Relaxed structures from a DFT study of Cu vacancy in Cu2Al3 (P-3m1)

They can include metastable forms and reference structures, such as a clean host or a free molecule. Learned potentials proposed many of the starting structures, and made any amorphous part.

A periodic cell (Al81Cu53), relaxed in r2SCAN:
134
Lattice="6.1526 -10.6565 0 -6.1526 -10.6565 0 0 0 -14.975" pbc="T T T"
Cu 0.013 -16.566 -14.191
Cu -2.04 -13.02 -14.18
Cu 2.066 -13.022 -14.163
Cu -4.093 -9.467 -14.212
Cu 0.013 -9.467 -14.213
Cu 4.112 -9.471 -14.187
Cu -2.04 -5.909 -14.176
Cu 2.058 -5.909 -14.191
Cu 0.005 -2.365 -14.162
Al 0.013 -18.942 -13.238
Al -2.04 -15.388 -13.232
Al 2.064 -15.388 -13.218
Al -4.091 -11.829 -13.237
Al 0.01 -11.829 -13.237
Al 4.112 -11.832 -13.214
Al -2.04 -8.29 -13.246
Al 2.059 -8.286 -13.238
Al 0.008 -4.732 -13.218
Al 0.009 -16.575 -11.741
Al -2.04 -13.027 -11.733
Al 2.059 -13.018 -11.72
Al -4.098 -9.464 -11.725
Al 0.017 -9.464 -11.725
Al 4.112 -9.461 -11.736
Al -2.04 -5.925 -11.732
Al 2.063 -5.919 -11.741
Al 0.013 -2.361 -11.72
Cu 0.004 -18.935 -10.792
Cu -2.04 -15.396 -10.784
Cu 2.06 -15.4 -10.761
Cu -4.089 -11.838 -10.788
Cu 0.008 -11.838 -10.788
Cu 4.112 -11.822 -10.753
Cu -2.04 -8.285 -10.802
Cu 2.068 -8.278 -10.792
Cu 0.012 -4.743 -10.761
Al -2.04 -17.762 -9.991
Al -4.091 -14.202 -9.983
Al 0.011 -14.201 -9.983
Al -6.124 -10.642 -9.971
Al -2.04 -10.648 -10.017
Al 2.043 -10.642 -9.971
Al -4.087 -7.123 -9.972
Al 0.006 -7.123 -9.972
Al -2.04 -3.542 -9.998
Cu 0.017 -16.574 -9.197
Cu -2.04 -13.04 -9.198
Cu 2.08 -13.027 -9.178
Cu 4.112 -9.475 -9.194
Cu -2.04 -5.885 -9.197
Cu 2.055 -5.918 -9.197
Cu -0.008 -2.37 -9.178
Cu -4.084 -9.474 -9.122
Cu 0.003 -9.474 -9.122
Al 0.018 -18.95 -8.232
Al -2.04 -15.401 -8.242
Al 2.065 -15.385 -8.215
Al -4.131 -11.868 -8.241
Al 0.051 -11.868 -8.241
Al 4.112 -11.835 -8.203
Al 2.053 -8.293 -8.232
Al -2.041 -8.21 -8.247
Al 0.007 -4.728 -8.215
Cu -2.04 -10.615 -7.394
Al 0.012 -16.578 -6.74
Al -2.041 -13.098 -6.732
Al 2.052 -13.011 -6.709
Al 4.112 -9.46 -6.741
Al -2.04 -5.918 -6.729
Al 2.06 -5.921 -6.74
Al 0.019 -2.355 -6.709
Al -4.149 -9.428 -6.595
Al 0.067 -9.427 -6.594
Cu -0.019 -18.922 -5.77
Cu -2.04 -15.414 -5.786
Cu 2.058 -15.422 -5.763
Cu -4.042 -11.825 -5.777
Cu -0.04 -11.824 -5.778
Cu -2.041 -8.272 -5.786
Cu 2.091 -8.266 -5.769
Cu 0.013 -4.766 -5.763
Cu 4.112 -11.798 -5.741
Al -2.041 -17.751 -4.959
Al -4.093 -14.199 -4.995
Al 0.012 -14.198 -4.995
Al -2.04 -3.544 -4.984
Al -6.039 -10.605 -4.929
Al 1.958 -10.606 -4.929
Al -4.088 -7.204 -4.919
Al 0.006 -7.205 -4.918
Al -2.043 -10.542 -4.792
Cu 0.028 -16.579 -4.202
Cu -2.041 -12.991 -4.195
Cu 2.07 -13.008 -4.18
Cu 4.112 -9.487 -4.212
Cu -2.041 -5.92 -4.193
Cu 2.043 -5.923 -4.202
Cu 0.002 -2.351 -4.18
Al 0.045 -18.966 -3.255
Al -2.041 -15.378 -3.25
Al -4.098 -11.791 -3.266
Al 0.017 -11.793 -3.267
Al -2.043 -8.306 -3.279
Al 2.026 -8.311 -3.254
Al 2.068 -15.382 -3.237
Al 4.112 -11.837 -3.229
Al 0.004 -4.726 -3.237
Al -4.09 -9.455 -1.852
Al 0.007 -9.456 -1.854
Al 0.005 -16.577 -1.753
Al 4.112 -9.453 -1.753
Al 2.066 -5.921 -1.753
Al -2.041 -13.02 -1.749
Al 2.055 -13.019 -1.736
Al -2.04 -5.92 -1.742
Al 0.016 -2.363 -1.736
Cu 0.015 -18.941 -0.801
Cu -2.04 -15.389 -0.795
Cu 2.058 -15.391 -0.785
Cu -4.086 -11.818 -0.815
Cu 0.005 -11.818 -0.815
Cu 4.112 -11.829 -0.784
Cu -2.04 -8.293 -0.822
Cu 2.056 -8.286 -0.801
Cu 0.014 -4.735 -0.785
Al -2.04 -17.759 -0.002
Al -4.092 -14.191 -0.005
Al 0.011 -14.19 -0.006
Al -6.138 -10.653 -0.001
Al 2.057 -10.653 -0.001
Al -2.04 -10.649 -0.003
Al -4.085 -7.104 -0.002
Al 0.004 -7.105 -0.002
Al -2.04 -3.545 0

A periodic cell (Al81Cu53), relaxed in r2SCAN:
134
Lattice="6.1526 -10.6565 0 -6.1526 -10.6565 0 0 0 -14.975" pbc="T T T"
Al 2.054 -17.75 -14.965
Al 0.007 -14.206 -14.972
Al 4.09 -14.203 -14.966
Al 2.051 -10.666 -14.972
Al 6.144 -10.666 -14.965
Al 0.001 -7.099 -14.965
Al 4.096 -7.102 -14.96
Al 2.046 -3.557 -14.965
Cu -0.004 -16.579 -14.178
Cu -2.055 -13.029 -14.189
Cu -4.105 -9.472 -14.187
Cu 0.001 -9.468 -14.189
Cu 4.101 -9.469 -14.178
Cu -2.05 -5.916 -14.178
Cu -0.004 -2.372 -14.178
Cu 2.049 -13.025 -14.148
Cu 2.049 -5.92 -14.148
Al -0.003 -18.944 -13.212
Al -2.047 -15.386 -13.203
Al 2.046 -15.378 -13.222
Al -4.101 -11.85 -13.224
Al 0.008 -11.846 -13.219
Al 4.086 -11.845 -13.223
Al -2.043 -8.285 -13.224
Al 2.046 -8.296 -13.203
Al -0.007 -4.733 -13.205
Al 0.003 -16.565 -11.731
Al -2.033 -13.014 -11.738
Al -4.087 -9.482 -11.733
Al -0.001 -9.494 -11.738
Al 4.093 -9.483 -11.731
Al -2.067 -5.914 -11.73
Al 2.051 -5.921 -11.7
Al -0.014 -2.359 -11.73
Al 2.037 -13.018 -11.615
Cu 0.001 -18.947 -10.782
Cu 2.03 -15.396 -10.772
Cu -4.09 -11.838 -10.779
Cu -0.019 -11.831 -10.783
Cu 4.094 -11.822 -10.772
Cu -2.048 -8.301 -10.779
Cu -0.055 -4.705 -10.753
Cu -1.993 -15.359 -10.743
Cu 2.05 -8.357 -10.743
Al -6.149 -10.655 -10.011
Al -4.102 -7.109 -10.011
Al 0.007 -7.097 -10.011
Al 4.097 -7.103 -10.004
Al 2.047 -3.562 -10.011
Al -2.017 -10.677 -9.902
Al 3.948 -14.121 -9.844
Al 0.192 -14.041 -9.702
Al 2.001 -10.907 -9.702
Cu -0.006 -16.539 -9.212
Cu -2.063 -13.063 -9.246
Cu -4.099 -9.475 -9.195
Cu 4.066 -9.487 -9.212
Cu 0.026 -9.444 -9.246
Cu -2.039 -5.905 -9.21
Cu 2.051 -5.921 -9.186
Cu -0.008 -2.388 -9.21
Al -4.114 -11.845 -8.257
Cu 0.003 -11.843 -8.264
Al -2.054 -8.276 -8.257
Al -0.01 -18.94 -8.248
Al 2.066 -15.483 -8.249
Al -2.061 -15.408 -8.245
Al 4.187 -11.81 -8.249
Al 2.059 -8.273 -8.246
Al 0.005 -4.74 -8.241
Al 2.076 -13.04 -7.193
Al -2.077 -13.04 -6.819
Al -0.001 -9.444 -6.819
Al -0.008 -16.575 -6.737
Al -4.105 -9.471 -6.748
Al 4.095 -9.468 -6.737
Al -2.036 -5.923 -6.744
Al 2.041 -5.915 -6.74
Al 0.009 -2.381 -6.744
Al 0.08 -11.887 -5.868
Cu -0.002 -18.945 -5.785
Cu -2.065 -15.389 -5.798
Cu 2.051 -15.358 -5.817
Cu 4.071 -11.859 -5.817
Cu -4.099 -11.844 -5.798
Cu -2.047 -8.291 -5.798
Cu 2.039 -8.279 -5.798
Cu -0.003 -4.735 -5.79
Al 2.052 -17.751 -5.009
Al 4.095 -14.206 -5.016
Al 6.143 -10.664 -5.009
Al -2.086 -10.637 -4.955
Al -0.002 -7.102 -4.984
Al 4.096 -7.102 -4.993
Al 2.047 -3.553 -4.984
Al -0.018 -14.305 -4.907
Al 2.125 -10.594 -4.907
Cu 2.01 -13.002 -4.337
Cu -0.002 -16.626 -4.168
Cu -2.038 -13.018 -4.224
Cu -4.117 -9.465 -4.193
Cu 0 -9.489 -4.225
Cu 4.142 -9.447 -4.169
Cu -2.052 -5.916 -4.2
Cu 2.047 -5.919 -4.183
Cu -0.005 -2.37 -4.2
Al 2.058 -15.388 -3.265
Al 4.1 -11.851 -3.265
Al 0.009 -18.951 -3.219
Al -2.059 -15.405 -3.235
Al -4.113 -11.848 -3.244
Al -0.007 -11.838 -3.207
Al -2.05 -8.277 -3.245
Al 2.057 -8.276 -3.235
Al -0.009 -4.732 -3.243
Al -2.062 -13.031 -1.753
Al 2.052 -13.026 -1.776
Al -0.001 -9.461 -1.753
Al 0.003 -16.583 -1.735
Al -4.099 -9.475 -1.746
Al 4.108 -9.473 -1.735
Al -2.054 -5.917 -1.746
Al 2.043 -5.917 -1.725
Al -0.005 -2.368 -1.746
Cu 0.005 -18.949 -0.764
Cu -2.048 -15.389 -0.781
Cu 2.05 -15.384 -0.812
Cu -4.104 -11.842 -0.793
Cu -0.001 -11.841 -0.788
Cu 4.093 -11.845 -0.812
Cu -2.051 -8.287 -0.793
Cu 2.048 -8.294 -0.782
Cu -0.01 -4.731 -0.783
Al -2.048 -10.659 0

A periodic cell (Al81Cu53), relaxed in r2SCAN:
134
Lattice="6.1526 -10.6565 0 -6.1526 -10.6565 0 0 0 -14.975" pbc="T T T"
Al 0.006 -14.207 -14.965
Al 4.092 -14.204 -14.96
Al -2.056 -10.654 -14.972
Al 2.052 -10.664 -14.965
Al -4.097 -7.101 -14.973
Al -0.001 -0.006 -14.973
Cu 0 -16.578 -14.185
Cu -2.055 -13.026 -14.186
Cu -4.105 -9.471 -14.186
Cu -0.002 -9.469 -14.186
Cu 4.102 -9.473 -14.185
Cu -2.049 -5.918 -14.181
Cu 2.049 -5.92 -14.181
Cu -0.001 -2.372 -14.181
Cu 2.052 -13.026 -14.124
Al 0 -18.946 -13.23
Al -2.053 -15.396 -13.228
Al 2.051 -15.391 -13.213
Al -4.106 -11.84 -13.232
Al 0.004 -11.844 -13.214
Al 4.1 -11.842 -13.213
Al -2.055 -8.286 -13.232
Al 2.052 -8.286 -13.228
Al -0.002 -4.736 -13.217
Al 0.004 -16.586 -11.736
Al -2.062 -13.02 -11.74
Al -4.101 -9.474 -11.728
Al -0.01 -9.466 -11.74
Al 4.111 -9.473 -11.736
Al -2.058 -5.925 -11.731
Al 2.046 -5.918 -11.725
Al 0 -2.36 -11.731
Al 2.06 -13.031 -11.617
Cu 0.004 -18.948 -10.788
Cu -2.04 -15.385 -10.779
Cu 2.053 -15.42 -10.752
Cu -4.102 -11.834 -10.791
Cu -0.017 -11.831 -10.781
Cu 4.126 -11.83 -10.752
Cu -2.057 -8.293 -10.791
Cu 2.049 -8.303 -10.779
Cu -0.026 -4.722 -10.763
Al -2.048 -17.763 -9.995
Al -4.104 -14.2 -9.98
Al 0.055 -14.192 -10.039
Al 4.024 -14.165 -9.977
Al -6.15 -10.655 -9.964
Al -2.052 -10.656 -9.963
Al 2.063 -10.713 -10.04
Al -4.102 -7.109 -9.963
Al -0.009 -7.108 -9.98
Cu 0.02 -16.55 -9.199
Cu -2.005 -13.028 -9.207
Cu -4.102 -9.473 -9.185
Cu 0.025 -9.511 -9.207
Cu 4.089 -9.504 -9.199
Cu -2.077 -5.883 -9.199
Cu 2.045 -5.917 -9.193
Cu -0.046 -2.365 -9.199
Al -2.037 -15.406 -8.254
Al 0.339 -12.036 -8.334
Al -4.114 -11.841 -8.258
Al -2.057 -8.279 -8.258
Al 2.069 -8.295 -8.254
Al -0.008 -18.941 -8.246
Al 2.026 -15.084 -8.218
Al 3.821 -11.975 -8.218
Al -0.02 -4.725 -8.239
Al 0.031 -16.582 -6.756
Al -2.104 -13.049 -6.785
Al 4.121 -9.497 -6.757
Al -0.006 -9.415 -6.786
Al -2.091 -5.912 -6.764
Al -0.028 -2.338 -6.764
Cu 2.071 -13.037 -6.721
Al -4.106 -9.471 -6.743
Al 2.029 -5.908 -6.749
Cu 0 -18.946 -5.788
Cu -2.054 -15.393 -5.803
Cu 2.041 -15.435 -5.774
Al 0.061 -11.877 -5.808
Cu -4.103 -11.846 -5.799
Cu 4.133 -11.812 -5.774
Cu -2.048 -8.286 -5.799
Cu 2.049 -8.286 -5.804
Cu -0.032 -4.718 -5.79
Al 4.04 -14.174 -5.079
Al -6.141 -10.656 -4.993
Al -2.085 -10.638 -4.964
Al -4.097 -7.116 -4.993
Al -0.004 -7.097 -5.003
Al 4.101 -7.105 -5.023
Al 2.042 -3.554 -5.002
Al 0.016 -14.299 -4.941
Al 2.136 -10.626 -4.941
Cu 0.006 -16.619 -4.19
Cu -2.023 -13.024 -4.215
Cu 2.001 -12.997 -4.186
Cu -4.104 -9.472 -4.189
Cu 0.013 -9.499 -4.216
Cu 4.141 -9.458 -4.19
Cu -2.054 -5.899 -4.217
Cu 2.05 -5.921 -4.198
Cu -0.021 -2.377 -4.217
Al -4.113 -11.859 -3.251
Al -2.042 -8.271 -3.251
Al -0.013 -4.73 -3.252
Al 0.011 -18.952 -3.234
Al -2.055 -15.408 -3.249
Al 2.063 -15.383 -3.24
Al 4.098 -11.857 -3.24
Al -0.01 -11.836 -3.163
Al 2.061 -8.279 -3.249
Al -2.053 -5.915 -1.751
Al -0.007 -2.37 -1.751
Al 0.006 -16.581 -1.747
Al -2.064 -13.037 -1.747
Al 2.053 -13.027 -1.726
Al -4.093 -9.478 -1.748
Al 0.003 -9.457 -1.747
Al 4.107 -9.477 -1.747
Al 2.043 -5.916 -1.748
Cu 0.007 -18.95 -0.785
Cu -2.048 -15.395 -0.796
Cu 2.05 -15.395 -0.793
Cu -4.103 -11.844 -0.802
Cu -0.01 -11.836 -0.758
Cu 4.103 -11.84 -0.793
Cu -2.049 -8.286 -0.802
Cu 2.053 -8.291 -0.796
Cu -0.006 -4.733 -0.79
Al 0.001 -7.102 -0.002
Al 4.101 -7.105 -0.008
Al 2.048 -3.555 -0.002

A periodic cell (Al81Cu53), relaxed in r2SCAN:
134
Lattice="6.1526 -10.6565 0 -6.1526 -10.6565 0 0 0 -14.975" pbc="T T T"
Cu 0.018 -16.576 -14.197
Cu -2.029 -13.028 -14.164
Cu 2.055 -13.027 -14.167
Cu -4.079 -9.486 -14.184
Cu 0.014 -9.49 -14.165
Cu 4.11 -9.489 -14.197
Cu -2.036 -5.923 -14.182
Cu 2.062 -5.927 -14.191
Cu 0.009 -2.38 -14.182
Al 0.013 -18.953 -13.252
Al -2.038 -15.403 -13.235
Al 2.067 -15.392 -13.222
Al -4.088 -11.856 -13.232
Al 4.108 -11.856 -13.222
Al -2.031 -8.294 -13.232
Al 2.066 -8.295 -13.236
Al 0.014 -4.745 -13.218
Al 0.006 -11.845 -13.128
Al 0.012 -16.587 -11.745
Al -2.013 -13.039 -11.714
Al 2.021 -13.008 -11.72
Al -4.093 -9.478 -11.729
Al 0.031 -9.498 -11.715
Al 4.116 -9.479 -11.745
Al -2.045 -5.933 -11.73
Al 2.075 -5.934 -11.732
Al 0.014 -2.368 -11.73
Cu 0.005 -18.948 -10.811
Cu -2.02 -15.408 -10.784
Cu 2.042 -15.393 -10.765
Cu -4.081 -11.847 -10.79
Cu 4.098 -11.833 -10.765
Cu -2.035 -8.303 -10.79
Cu 2.079 -8.308 -10.784
Cu 0.018 -4.747 -10.773
Al -1.91 -10.738 -10.171
Al 0.003 -14.089 -10.058
Al 1.949 -10.72 -10.058
Al -2.031 -17.773 -9.987
Al -4.079 -14.217 -9.982
Al -6.125 -10.655 -9.973
Al -4.09 -7.129 -9.973
Al 0.018 -7.12 -9.982
Al -2.038 -3.56 -10.009
Cu 0.02 -16.541 -9.215
Cu -2.042 -13.022 -9.17
Cu 2.088 -13.046 -9.196
Cu -4.014 -9.524 -9.193
Cu 0.002 -9.482 -9.171
Cu 4.081 -9.508 -9.215
Cu -2.035 -5.905 -9.193
Cu 2.067 -5.93 -9.186
Cu -0.006 -2.391 -9.193
Al 0.027 -18.961 -8.27
Al 0.082 -11.888 -8.299
Al -2.038 -15.383 -8.238
Al 2.072 -15.388 -8.228
Al -4.145 -11.904 -8.247
Al 4.108 -11.862 -8.228
Al 2.048 -8.305 -8.239
Al -2.018 -8.22 -8.247
Al 0.017 -4.747 -8.23
Cu -2.005 -10.683 -7.571
Al 0.014 -16.583 -6.76
Al 4.114 -9.482 -6.761
Al -1.969 -13.056 -6.7
Al 2.007 -13 -6.72
Al -4.129 -9.457 -6.734
Al 0.067 -9.528 -6.701
Al -2.043 -5.927 -6.725
Al 2.078 -5.937 -6.736
Al 0.009 -2.372 -6.725
Cu -0.001 -18.945 -5.809
Cu -2.017 -15.408 -5.772
Cu 2.047 -15.392 -5.775
Cu -4.075 -11.843 -5.779
Cu 4.099 -11.839 -5.775
Cu -2.036 -8.31 -5.779
Cu 2.081 -8.311 -5.772
Cu 0.017 -4.746 -5.781
Al -2.033 -17.771 -4.97
Al -4.088 -14.211 -4.998
Al 0.02 -14.088 -5.05
Al -6.134 -10.665 -4.986
Al -1.929 -10.727 -5.003
Al 1.956 -10.735 -5.05
Al -4.085 -7.116 -4.986
Al 0.009 -7.116 -4.998
Al -2.038 -3.56 -4.981
Cu 0.017 -16.538 -4.232
Cu -2.047 -13.045 -4.182
Cu 2.08 -13.042 -4.182
Cu -4.051 -9.502 -4.215
Cu 0.02 -9.467 -4.182
Cu 4.077 -9.507 -4.232
Cu -2.035 -5.92 -4.184
Cu 2.059 -5.926 -4.2
Cu 0.007 -2.382 -4.184
Al 0.017 -18.955 -3.277
Al 0.022 -11.853 -3.33
Al -2.039 -15.394 -3.241
Al 2.069 -15.394 -3.236
Al -4.089 -11.858 -3.245
Al 4.111 -11.856 -3.236
Al -2.029 -8.291 -3.245
Al 2.058 -8.298 -3.241
Al 0.012 -4.744 -3.233
Al 0.014 -16.582 -1.769
Al -4.083 -9.483 -1.762
Al 4.113 -9.483 -1.77
Al 2.068 -5.931 -1.754
Al -2.03 -13.032 -1.739
Al 2.061 -13.031 -1.737
Al 0.016 -9.488 -1.74
Al -2.041 -5.929 -1.743
Al 0.012 -2.373 -1.743
Cu 0.014 -18.953 -0.829
Cu -2.036 -15.41 -0.797
Cu 2.06 -15.409 -0.785
Cu -4.09 -11.846 -0.796
Cu 0.015 -11.85 -0.8
Cu 4.12 -11.842 -0.785
Cu -2.041 -8.296 -0.796
Cu 2.073 -8.293 -0.797
Cu 0.016 -4.746 -0.776
Al -2.031 -17.773 -0.006
Al -4.078 -14.21 -0.001
Al 0.012 -14.207 -0.008
Al -6.134 -10.661 -0.003
Al -2.029 -10.67 -0.005
Al 2.055 -10.668 -0.008
Al -4.089 -7.119 -0.003
Al 0.013 -7.125 -0.001
Al -2.047 -3.554 -0.002

A periodic cell (Al81Cu53), relaxed in r2SCAN:
134
Lattice="6.1526 -10.6565 0 -6.1526 -10.6565 0 0 0 -14.975" pbc="T T T"
Cu -0.031 -16.577 -14.205
Cu -2.038 -13.008 -14.161
Cu 2.031 -13.033 -14.196
Cu -4.125 -9.485 -14.205
Cu -0.025 -9.472 -14.196
Cu 4.07 -9.481 -14.188
Cu -2.066 -5.92 -14.2
Cu 2.037 -5.911 -14.179
Cu -0.006 -2.371 -14.179
Al -0.022 -18.948 -13.253
Al 2.027 -15.425 -13.255
Al -2.099 -8.279 -13.254
Al -2.065 -15.37 -13.216
Al -4.097 -11.85 -13.215
Al 4.081 -11.847 -13.24
Al 2.026 -8.289 -13.24
Al -0.012 -4.734 -13.224
Al 0.038 -11.809 -13.098
Al 2.05 -13.119 -11.756
Al -0.091 -9.412 -11.755
Al -0.02 -16.579 -11.748
Al -1.99 -12.98 -11.716
Al -4.121 -9.475 -11.748
Al 4.087 -9.472 -11.725
Al -2.072 -5.923 -11.74
Al 2.055 -5.929 -11.729
Al -0.014 -2.346 -11.729
Cu -0.012 -18.942 -10.82
Cu -2.017 -15.376 -10.752
Cu 2.009 -15.41 -10.785
Cu -4.078 -11.805 -10.751
Cu 4.046 -11.832 -10.789
Cu -2.095 -8.302 -10.785
Cu 2.022 -8.327 -10.788
Cu -0.005 -4.729 -10.784
Al 1.723 -10.836 -10.434
Al 2.019 -17.77 -9.988
Al -4.094 -14.195 -10.034
Al 4.095 -14.215 -9.999
Al 0.017 -14.017 -9.972
Al -1.884 -10.723 -9.972
Al 6.107 -10.646 -9.969
Al -0.017 -7.093 -9.999
Al 4.08 -7.135 -9.969
Cu -0.033 -16.525 -9.222
Cu -2.1 -13.044 -9.212
Cu 2.117 -12.982 -9.176
Cu 3.913 -9.572 -9.185
Cu -4.081 -9.513 -9.221
Cu 0.062 -9.423 -9.175
Cu -2.073 -5.923 -9.2
Cu 2.044 -5.851 -9.204
Cu 0.048 -2.394 -9.204
Cu -0.057 -11.864 -8.389
Al -0.036 -18.956 -8.286
Al 2.046 -15.38 -8.253
Al -2.05 -8.284 -8.253
Al -2.077 -15.334 -8.218
Al 4.232 -11.968 -8.245
Al -4.072 -11.878 -8.218
Al 1.998 -8.098 -8.245
Al -0.02 -4.739 -8.24
Al 1.982 -10.687 -7.749
Al -0.032 -16.575 -6.767
Al -1.763 -12.848 -6.761
Al -4.124 -9.488 -6.767
Al 1.693 -13.082 -6.738
Al -0.238 -9.74 -6.738
Al 4.141 -9.441 -6.74
Al -2.087 -5.932 -6.747
Al 2.043 -5.885 -6.718
Al 0.019 -2.379 -6.718
Cu -0.013 -18.943 -5.816
Cu -2.054 -15.366 -5.777
Cu 2.003 -15.404 -5.788
Cu -4.087 -11.843 -5.777
Cu 4.028 -11.847 -5.81
Cu -2.092 -8.31 -5.787
Cu 2 -8.336 -5.811
Cu -0.029 -4.744 -5.79
Al 2.022 -17.768 -4.994
Al 4.076 -14.207 -5.031
Al 1.916 -10.725 -5.007
Al 6.117 -10.676 -4.996
Al -0.019 -7.113 -5.031
Al 4.059 -7.112 -4.996
Al 2.028 -3.556 -4.994
Al -0.044 -14.145 -4.945
Al -2.026 -10.712 -4.943
Cu -0.035 -16.563 -4.228
Cu -2.103 -13.045 -4.204
Cu 2.038 -13.044 -4.221
Cu -4.116 -9.495 -4.228
Cu -0.031 -9.46 -4.221
Cu 4.03 -9.505 -4.231
Cu -2.065 -5.919 -4.211
Cu 2.019 -5.916 -4.182
Cu -0.02 -2.384 -4.182
Al -0.037 -18.957 -3.28
Al 2.035 -15.401 -3.256
Al -0.037 -11.853 -3.338
Al 4.08 -11.865 -3.263
Al -2.074 -8.284 -3.255
Al 2.011 -8.281 -3.263
Al -2.089 -15.396 -3.236
Al -4.131 -11.858 -3.236
Al -0.021 -4.739 -3.244
Al -0.027 -16.582 -1.773
Al 2.019 -13.024 -1.765
Al -4.128 -9.479 -1.773
Al -0.023 -9.486 -1.764
Al 4.063 -9.485 -1.771
Al -2.068 -5.921 -1.765
Al -2.073 -13.028 -1.741
Al 2.03 -5.926 -1.744
Al -0.024 -2.369 -1.744
Cu -0.032 -18.954 -0.829
Cu -2.067 -15.408 -0.785
Cu 2.031 -15.399 -0.814
Cu -4.131 -11.833 -0.785
Cu -0.025 -11.846 -0.803
Cu 4.076 -11.845 -0.809
Cu -2.074 -8.288 -0.814
Cu 2.026 -8.294 -0.809
Cu -0.017 -4.737 -0.783
Al 2.021 -17.769 -0.031
Al -4.102 -14.2 0.001
Al -0.018 -14.204 -0.016
Al 4.081 -14.205 -0.011
Al -2.064 -10.66 -0.015
Al 2.02 -10.665 -0.013
Al 6.12 -10.659 -0.006
Al -0.016 -7.11 -0.01
Al 4.075 -7.117 -0.006

A periodic cell (Al81Cu53), relaxed in r2SCAN:
134
Lattice="6.1526 -10.6565 0 -6.1526 -10.6565 0 0 0 -14.975" pbc="T T T"
Al -2.02 -17.737 -14.954
Al -6.124 -10.629 -14.954
Al 0.018 -7.075 -14.967
Al -2.023 -3.538 -14.967
Al -4.08 -7.084 -14.939
Al -4.071 -14.183 -14.74
Cu 0.031 -16.503 -14.196
Cu 2.064 -13.03 -14.185
Cu -4.03 -9.47 -14.196
Cu 4.077 -9.478 -14.208
Cu -0.005 -9.446 -14.184
Cu -2.041 -5.906 -14.153
Cu 2.071 -5.915 -14.151
Cu 0.007 -2.341 -14.152
Cu -2.036 -13.008 -14.149
Al 0.005 -11.83 -13.316
Al 0.024 -18.923 -13.247
Al -1.998 -15.369 -13.224
Al 2.064 -15.363 -13.212
Al -4.062 -11.794 -13.224
Al 4.107 -11.83 -13.217
Al -2.026 -8.28 -13.211
Al 2.055 -8.277 -13.217
Al -0.008 -4.733 -13.217
Al 0.024 -16.555 -11.735
Al -2.025 -13.001 -11.721
Al 2.056 -13 -11.733
Al -4.078 -9.45 -11.734
Al 0.016 -9.468 -11.732
Al 4.117 -9.455 -11.748
Al -2.049 -5.911 -11.717
Al 2.081 -5.9 -11.719
Al 0.026 -2.34 -11.719
Cu 0.018 -18.927 -10.791
Cu -2.03 -15.379 -10.768
Cu 2.068 -15.372 -10.759
Cu -4.086 -11.817 -10.768
Cu 0.022 -11.819 -10.783
Cu 4.123 -11.817 -10.775
Cu -2.031 -8.271 -10.759
Cu 2.075 -8.27 -10.774
Cu 0.016 -4.719 -10.766
Al -2.029 -17.741 -9.976
Al -4.077 -14.187 -9.976
Al 0.015 -14.179 -9.984
Al -6.132 -10.635 -9.976
Al -2.025 -10.646 -9.983
Al 2.065 -10.64 -9.99
Al -4.083 -7.085 -9.975
Al 0.023 -7.091 -9.981
Al -2.035 -3.527 -9.981
Cu 0.023 -16.548 -9.188
Cu -2.027 -13.003 -9.167
Cu 2.062 -13.003 -9.185
Cu -4.072 -9.455 -9.187
Cu 0.017 -9.461 -9.184
Cu 4.121 -9.453 -9.199
Cu -2.029 -5.9 -9.182
Cu 2.07 -5.904 -9.172
Cu 0.017 -2.348 -9.172
Al 0.023 -18.924 -8.237
Al -2.039 -15.367 -8.225
Al 2.078 -15.361 -8.223
Al -4.081 -11.831 -8.225
Al 0.019 -11.821 -8.154
Al 4.105 -11.82 -8.236
Al -2.016 -8.268 -8.222
Al 2.063 -8.284 -8.236
Al 0.023 -4.715 -8.226
Al 0.025 -16.549 -6.742
Al -1.98 -12.976 -6.716
Al 2.023 -12.976 -6.727
Al -4.072 -9.452 -6.742
Al 0.022 -9.509 -6.726
Al 4.124 -9.451 -6.744
Al -2.038 -5.905 -6.73
Al 2.075 -5.943 -6.711
Al -0.014 -2.324 -6.711
Cu 0.028 -18.921 -5.792
Cu -2.007 -15.373 -5.777
Cu 2.061 -15.346 -5.767
Cu -4.069 -11.801 -5.777
Cu 4.077 -11.792 -5.784
Cu -2.012 -8.291 -5.766
Cu 2.073 -8.322 -5.783
Cu 0.001 -4.728 -5.792
Al -4.094 -14.197 -5.163
Al 0.016 -14.041 -5.065
Al -1.905 -10.714 -5.065
Al -2.028 -17.743 -4.971
Al 1.928 -10.719 -5.047
Al -6.133 -10.633 -4.972
Al -4.058 -7.071 -5.005
Al 0.053 -7.083 -4.973
Al -2.013 -3.504 -4.974
Cu 0.083 -16.534 -4.224
Cu -2.088 -13.037 -4.186
Cu 2.071 -13.009 -4.185
Cu 4.082 -9.476 -4.216
Cu -4.029 -9.409 -4.224
Cu 0.016 -9.45 -4.184
Cu -2.018 -5.893 -4.191
Cu 2.113 -5.854 -4.138
Cu 0.082 -2.334 -4.138
Al 0.028 -18.921 -3.259
Al -0.022 -4.74 -3.251
Al -1.828 -15.389 -3.242
Al 2.101 -15.355 -3.226
Al -0.06 -11.867 -3.195
Al 4.114 -11.821 -3.247
Al -3.994 -11.637 -3.243
Al -2 -8.251 -3.225
Al 2.067 -8.276 -3.247
Al -3.94 -14.107 -2.433
Al 4.125 -9.451 -1.759
Al 0.057 -16.572 -1.734
Al 2.033 -12.957 -1.74
Cu -1.874 -12.914 -1.692
Al 0.043 -9.509 -1.739
Al -4.075 -9.413 -1.734
Al 2.095 -6.029 -1.703
Al -2.022 -5.895 -1.714
Al -0.079 -2.263 -1.703
Cu 0.021 -18.924 -0.804
Cu -2.051 -15.371 -0.796
Cu 2.048 -15.345 -0.766
Cu -4.09 -11.839 -0.797
Cu 4.067 -11.786 -0.765
Cu -2.018 -8.302 -0.765
Cu 2.074 -8.334 -0.765
Cu 0.071 -4.687 -0.806
Al -0.032 -13.999 -0.192
Al -1.893 -10.777 -0.191
Al 1.936 -10.714 -0.038
